Relaxed crystal structures

MnFeSi (Pnma), no spin, relaxed in r2SCAN:
{"group": "Pnma", "cell": {"a": 5.383, "b": 3.698, "c": 6.578}, "sites": [["Mn", "4c", 0.0171, 0.25, 0.6919], ["Fe", "4c", 0.1517, 0.25, 0.0548], ["Si", "4c", 0.7448, 0.25, 0.1176]]}

MnFeCoNi (F-43m), relaxed in r2SCAN:
{"group": "F-43m", "cell": {"a": 5.757}, "sites": [["Mn", "4a", 0, 0, 0], ["Fe", "4b", 0.5, 0.5, 0.5], ["Co", "4c", 0.25, 0.25, 0.25], ["Ni", "4d", 0.75, 0.75, 0.75]]}

Mn2Fe2Co3Ni (P4/mmm), relaxed in r2SCAN:
{"group": "P4/mmm", "cell": {"a": 2.856, "c": 11.527}, "sites": [["Ni", "1a", 0, 0, 0], ["Mn", "2h", 0.5, 0.5, 0.1294], ["Co", "2g", 0, 0, 0.259], ["Fe", "2h", 0.5, 0.5, 0.3768], ["Co", "1b", 0, 0, 0.5]]}

Mn2Fe2Co3Ni (P4/mmm), relaxed in PBE:
{"group": "P4/mmm", "cell": {"a": 2.872, "c": 11.527}, "sites": [["Ni", "1a", 0, 0, 0], ["Mn", "2h", 0.5, 0.5, 0.1287], ["Co", "2g", 0, 0, 0.257], ["Fe", "2h", 0.5, 0.5, 0.3768], ["Co", "1b", 0, 0, 0.5]]}
